Relaxed surfaces of SrCoRuO5 (C2/c)

Miller indices refer to the conventional cell with roughly a = 6.7 Å, b = 9.3 Å, c = 7.4 Å, beta = 112.3°. A slab's termination, or an adsorbate's site, needn't be the most stable one. Unless it was free, the lattice is the bulk crystal's, which may come from another functional.

A (100) slab with H2O added as an adsorbate (6 Co, 2 H, 31 O, 6 Ru and 6 Sr atoms, net moment 6 μB), relaxed in r2SCAN with the first 16 atoms held:
51
Lattice="7.2747 0 0 0 9.2198 0 0 0 23.9069" pbc="T T F"
O 4.451 3.985 6.705
O 0.804 5.232 6.75
O 6.856 1.814 7.089
O 3.211 7.404 7.094
O 1.88 0.595 7.468
Sr 2.096 3.195 7.472
Sr 5.724 6.023 7.484
O 5.519 8.62 7.468
Co 5.456 2.895 7.587
Co 1.817 6.324 7.625
Ru 0.03 0.159 7.818
Ru 3.667 9.061 7.811
O 4.159 1.661 8.204
O 0.526 7.566 8.238
O 6.237 3.93 8.919
O 2.652 5.283 8.917
O 7.016 0.629 9.599
O 3.455 8.624 9.6
O 1.917 2.858 9.961
O 5.506 6.372 9.985
Sr 4.359 1.563 10.674
Co 0.598 1.873 10.706
O 4.203 3.978 10.748
Ru 2.381 4.619 10.674
Ru 6.009 4.627 10.698
O 0.572 5.249 10.658
Sr 0.453 7.632 10.691
Co 4.222 7.413 10.827
O 6.548 2.872 11.433
O 2.868 6.376 11.411
O 1.442 0.62 11.813
O 5.101 8.59 11.893
O 2.137 3.907 12.479
O 5.814 5.307 12.495
O 4.316 1.681 13.111
O 0.631 7.539 13.141
Ru 1.181 0.048 13.549
Co 3.104 2.995 13.692
Co 6.588 6.334 13.829
O 2.941 8.525 13.842
Ru 4.802 9.156 13.76
O 6.701 0.65 13.873
Sr 2.727 6.034 13.911
Sr 6.341 3.198 13.959
O 5.278 7.461 14.417
O 1.848 1.7 14.554
O 4.071 4.057 14.645
O 0.356 5.271 14.699
H 2.483 1.357 15.211
O 4.561 0.709 15.55
H 4.851 0.049 16.189

A (100) slab with H2O added as an adsorbate (6 Co, 2 H, 31 O, 6 Ru and 6 Sr atoms, net moment 6 μB), relaxed in r2SCAN with the first 16 atoms held:
51
Lattice="7.2747 0 0 0 9.2198 0 0 0 23.9069" pbc="T T F"
O 4.451 3.985 6.705
O 0.804 5.232 6.75
O 6.856 1.814 7.089
O 3.211 7.404 7.094
O 1.88 0.595 7.468
Sr 2.096 3.195 7.472
Sr 5.724 6.023 7.484
O 5.519 8.62 7.468
Co 5.456 2.895 7.587
Co 1.817 6.324 7.625
Ru 0.03 0.159 7.818
Ru 3.667 9.061 7.811
O 4.159 1.661 8.204
O 0.526 7.566 8.238
O 6.237 3.93 8.919
O 2.652 5.283 8.917
O 7.064 0.608 9.607
O 3.404 8.625 9.597
O 1.91 2.842 9.975
O 5.545 6.369 9.97
Sr 4.216 1.6 10.689
O 4.212 3.987 10.739
Ru 2.387 4.598 10.696
Ru 6.027 4.617 10.688
O 0.575 5.236 10.677
Co 4.212 7.356 10.705
Sr 0.61 7.638 10.702
Co 0.598 1.839 10.77
O 6.524 2.854 11.407
O 2.875 6.367 11.422
O 5.071 8.599 11.798
O 1.45 0.615 11.867
O 2.137 3.918 12.491
O 5.81 5.32 12.483
O 0.665 7.553 13.146
O 4.283 1.663 13.177
Ru 4.812 9.084 13.566
Ru 1.17 0.122 13.656
O 6.591 0.68 13.836
Co 2.975 2.893 13.791
Co 6.649 6.329 13.774
Sr 6.345 3.228 13.884
Sr 2.693 6.017 13.919
O 2.994 8.579 13.9
O 1.641 1.78 14.393
O 5.389 7.519 14.427
O 3.991 3.988 14.666
O 0.361 5.248 14.696
H 7.163 8.265 15.652
O 0.809 8.582 15.716
H 0.793 0.156 16.266

A (100) slab with H2O added as an adsorbate (6 Co, 2 H, 31 O, 6 Ru and 6 Sr atoms, net moment 6 μB), relaxed in r2SCAN with the first 16 atoms held:
51
Lattice="7.2747 0 0 0 9.2198 0 0 0 23.9069" pbc="T T F"
O 4.451 3.985 6.705
O 0.804 5.232 6.75
O 6.856 1.814 7.089
O 3.211 7.404 7.094
O 1.88 0.595 7.468
Sr 2.096 3.195 7.472
Sr 5.724 6.023 7.484
O 5.519 8.62 7.468
Co 5.456 2.895 7.587
Co 1.817 6.324 7.625
Ru 0.03 0.159 7.818
Ru 3.667 9.061 7.811
O 4.159 1.661 8.204
O 0.526 7.566 8.238
O 6.237 3.93 8.919
O 2.652 5.283 8.917
O 7.018 0.634 9.6
O 3.462 8.625 9.602
O 1.914 2.86 9.955
O 5.5 6.37 9.978
Sr 4.377 1.561 10.661
Co 0.599 1.877 10.712
O 4.201 3.977 10.747
Ru 2.375 4.618 10.671
Ru 6.005 4.629 10.696
O 0.569 5.252 10.655
Sr 0.44 7.638 10.703
Co 4.222 7.411 10.832
O 6.549 2.878 11.432
O 2.869 6.371 11.412
O 1.43 0.62 11.817
O 5.136 8.582 11.885
O 2.126 3.888 12.472
O 5.811 5.323 12.489
O 4.331 1.682 13.087
O 0.634 7.544 13.159
Ru 1.196 0.055 13.559
Co 3.104 2.98 13.681
Ru 4.813 9.154 13.739
Co 6.587 6.338 13.832
O 2.965 8.5 13.769
O 6.717 0.663 13.902
Sr 2.706 6.018 13.904
Sr 6.326 3.206 13.952
O 5.291 7.475 14.427
O 1.936 1.634 14.587
O 4.06 4.051 14.633
O 0.351 5.262 14.693
H 2.66 1.264 15.148
O 4.463 0.731 15.514
H 4.652 0.068 16.187

A (100) slab (6 Co, 30 O, 6 Ru and 6 Sr atoms, net moment 6 μB), relaxed in r2SCAN with the first 16 atoms held:
48
Lattice="7.2747 0 0 0 9.2198 0 0 0 23.9069" pbc="T T F"
O 4.451 3.985 6.705
O 0.804 5.232 6.75
O 6.856 1.814 7.089
O 3.211 7.404 7.094
O 1.88 0.595 7.468
Sr 2.096 3.195 7.472
Sr 5.724 6.023 7.484
O 5.519 8.62 7.468
Co 5.456 2.895 7.587
Co 1.817 6.324 7.625
Ru 0.03 0.159 7.818
Ru 3.667 9.061 7.811
O 4.159 1.661 8.204
O 0.526 7.566 8.238
O 6.237 3.93 8.919
O 2.652 5.283 8.917
O 7.032 0.604 9.6
O 3.405 8.632 9.596
O 1.927 2.843 9.977
O 5.544 6.373 9.986
Sr 4.234 1.608 10.689
Co 0.588 1.859 10.706
O 4.213 3.995 10.743
Ru 2.394 4.612 10.701
Ru 6.032 4.61 10.703
O 0.578 5.226 10.66
Co 4.204 7.364 10.702
Sr 0.546 7.615 10.721
O 6.523 2.848 11.42
O 2.861 6.382 11.425
O 1.398 0.591 11.808
O 5.039 8.618 11.806
O 2.141 3.94 12.489
O 5.833 5.295 12.486
O 4.27 1.658 13.177
O 0.639 7.562 13.204
Ru 1.131 0.163 13.593
Ru 4.767 9.063 13.589
Co 2.977 2.902 13.781
Co 6.616 6.327 13.817
O 6.554 0.603 13.934
Sr 6.345 3.2 13.926
Sr 2.7 6.029 13.93
O 2.917 8.626 13.939
O 1.586 1.819 14.313
O 5.215 7.41 14.319
O 3.992 3.992 14.657
O 0.343 5.237 14.703

A (100) slab with NH3 added as an adsorbate (6 Co, 3 H, 1 N, 30 O, 6 Ru and 6 Sr atoms, net moment 6 μB), relaxed in r2SCAN with the first 16 atoms held:
52
Lattice="7.2747 0 0 0 9.2198 0 0 0 23.9069" pbc="T T F"
O 4.451 3.985 6.705
O 0.804 5.232 6.75
O 6.856 1.814 7.089
O 3.211 7.404 7.094
O 1.88 0.595 7.468
Sr 2.096 3.195 7.472
Sr 5.724 6.023 7.484
O 5.519 8.62 7.468
Co 5.456 2.895 7.587
Co 1.817 6.324 7.625
Ru 0.03 0.159 7.818
Ru 3.667 9.061 7.811
O 4.159 1.661 8.204
O 0.526 7.566 8.238
O 6.237 3.93 8.919
O 2.652 5.283 8.917
O 7.082 0.609 9.598
O 3.375 8.603 9.594
O 1.878 2.867 9.985
O 5.553 6.352 9.988
Sr 4.09 1.588 10.722
O 4.207 3.974 10.726
Ru 2.375 4.606 10.707
Ru 6.022 4.591 10.671
O 0.57 5.256 10.701
Co 4.238 7.366 10.696
Sr 0.755 7.685 10.67
Co 0.595 1.811 10.815
O 6.517 2.842 11.405
O 2.916 6.37 11.436
O 5.095 8.631 11.772
O 1.456 0.65 11.872
O 2.146 3.967 12.527
O 5.829 5.218 12.52
O 0.647 7.533 13.105
O 4.313 1.67 13.205
Co 6.626 6.394 13.597
Ru 4.843 9.073 13.553
Ru 1.19 0.074 13.8
Co 2.974 2.9 13.808
O 3.028 8.582 13.807
O 6.595 0.616 13.947
Sr 6.314 3.141 13.903
Sr 2.786 6.085 13.963
O 5.294 7.424 14.335
O 1.647 1.774 14.404
O 3.986 3.985 14.706
O 0.294 5.227 14.826
N 1.115 8.421 15.622
H 0.178 5.566 15.721
H 0.145 8.435 15.929
H 1.634 9.004 16.273

A (100) slab with NH3 added as an adsorbate (6 Co, 3 H, 1 N, 30 O, 6 Ru and 6 Sr atoms, net moment 6 μB), relaxed in r2SCAN with the first 16 atoms held:
52
Lattice="7.2747 0 0 0 9.2198 0 0 0 23.9069" pbc="T T F"
O 4.451 3.985 6.705
O 0.804 5.232 6.75
O 6.856 1.814 7.089
O 3.211 7.404 7.094
O 1.88 0.595 7.468
Sr 2.096 3.195 7.472
Sr 5.724 6.023 7.484
O 5.519 8.62 7.468
Co 5.456 2.895 7.587
Co 1.817 6.324 7.625
Ru 0.03 0.159 7.818
Ru 3.667 9.061 7.811
O 4.159 1.661 8.204
O 0.526 7.566 8.238
O 6.237 3.93 8.919
O 2.652 5.283 8.917
O 7.079 0.611 9.596
O 3.378 8.603 9.594
O 1.877 2.87 9.983
O 5.549 6.351 9.985
Sr 4.084 1.589 10.723
O 4.206 3.975 10.726
Ru 2.372 4.61 10.705
Ru 6.018 4.592 10.67
O 0.568 5.259 10.699
Co 4.238 7.37 10.7
Sr 0.75 7.689 10.671
Co 0.592 1.814 10.811
O 6.516 2.844 11.403
O 2.917 6.372 11.434
O 5.119 8.63 11.765
O 1.459 0.654 11.863
O 2.145 3.964 12.527
O 5.832 5.22 12.52
O 0.658 7.533 13.107
O 4.326 1.677 13.21
Ru 4.862 9.079 13.544
Co 6.634 6.396 13.592
O 3.045 8.575 13.748
Ru 1.208 0.075 13.79
Co 2.984 2.906 13.806
O 6.611 0.624 13.935
Sr 6.321 3.146 13.9
Sr 2.792 6.093 13.965
O 5.308 7.432 14.331
O 1.674 1.764 14.409
O 3.996 3.992 14.704
O 0.295 5.236 14.828
N 1.149 8.411 15.608
H 0.174 5.562 15.725
H 0.171 8.294 15.866
H 1.548 9.053 16.288

A (100) slab with NH3 added as an adsorbate (6 Co, 3 H, 1 N, 30 O, 6 Ru and 6 Sr atoms, net moment 6 μB), relaxed in r2SCAN with the first 16 atoms held:
52
Lattice="7.2747 0 0 0 9.2198 0 0 0 23.9069" pbc="T T F"
O 4.451 3.985 6.705
O 0.804 5.232 6.75
O 6.856 1.814 7.089
O 3.211 7.404 7.094
O 1.88 0.595 7.468
Sr 2.096 3.195 7.472
Sr 5.724 6.023 7.484
O 5.519 8.62 7.468
Co 5.456 2.895 7.587
Co 1.817 6.324 7.625
Ru 0.03 0.159 7.818
Ru 3.667 9.061 7.811
O 4.159 1.661 8.204
O 0.526 7.566 8.238
O 6.237 3.93 8.919
O 2.652 5.283 8.917
O 7.067 0.609 9.606
O 3.393 8.626 9.594
O 1.905 2.84 9.983
O 5.551 6.37 9.983
Sr 4.206 1.605 10.691
O 4.213 3.991 10.746
Ru 2.384 4.594 10.692
Ru 6.032 4.613 10.689
O 0.577 5.237 10.668
Co 4.216 7.365 10.692
Sr 0.626 7.647 10.709
Co 0.598 1.824 10.791
O 6.527 2.85 11.411
O 2.876 6.375 11.409
O 5.042 8.618 11.797
O 1.411 0.617 11.9
O 2.137 3.936 12.5
O 5.845 5.284 12.5
O 4.25 1.656 13.169
O 0.633 7.569 13.15
Ru 4.77 9.075 13.573
Ru 1.122 0.121 13.723
Co 2.96 2.889 13.804
Co 6.633 6.34 13.784
O 6.534 0.663 13.908
Sr 6.367 3.23 13.899
Sr 2.759 6.009 13.864
O 2.95 8.593 13.968
O 5.269 7.446 14.349
O 1.591 1.814 14.398
O 3.998 3.972 14.677
O 0.379 5.35 14.782
H 0.653 7.624 15.787
N 0.855 8.625 15.77
H 0.06 9.11 16.169
H 1.683 8.82 16.32

A (100) slab (6 Co, 30 O, 6 Ru and 6 Sr atoms, net moment 8 μB), relaxed in r2SCAN with the first 16 atoms held:
48
Lattice="7.2747 0 0 0 9.2198 0 0 0 23.9069" pbc="T T F"
O 4.451 3.985 6.705
O 0.804 5.232 6.75
O 6.856 1.814 7.089
O 3.211 7.404 7.094
O 1.88 0.595 7.468
Sr 2.096 3.195 7.472
Sr 5.724 6.023 7.484
O 5.519 8.62 7.468
Co 5.456 2.895 7.587
Co 1.817 6.324 7.625
Ru 0.03 0.159 7.818
Ru 3.667 9.061 7.811
O 4.159 1.661 8.204
O 0.526 7.566 8.238
O 6.237 3.93 8.919
O 2.652 5.283 8.917
O 7.019 0.615 9.595
O 3.411 8.628 9.594
O 1.915 2.86 9.968
O 5.508 6.355 9.963
O 0.568 5.245 10.634
Sr 4.212 1.582 10.701
Co 0.589 1.847 10.72
Ru 2.375 4.619 10.689
Ru 6.015 4.609 10.673
Co 4.198 7.38 10.734
Sr 0.483 7.639 10.724
O 4.21 3.988 10.776
O 6.531 2.864 11.408
O 2.859 6.378 11.425
O 1.49 0.598 11.753
O 5.139 8.591 11.776
O 2.124 3.942 12.496
O 5.884 5.355 12.48
O 4.31 1.649 13.205
O 0.655 7.529 13.239
Ru 1.199 0.166 13.557
Ru 4.825 9.061 13.577
Co 3.003 2.899 13.743
O 6.62 0.618 13.794
Co 6.634 6.378 13.779
O 2.962 8.596 13.8
Sr 6.361 3.195 13.9
Sr 2.74 6.041 13.924
O 1.635 1.796 14.312
O 5.264 7.429 14.397
O 4.005 4.007 14.625
O 0.244 5.265 14.769
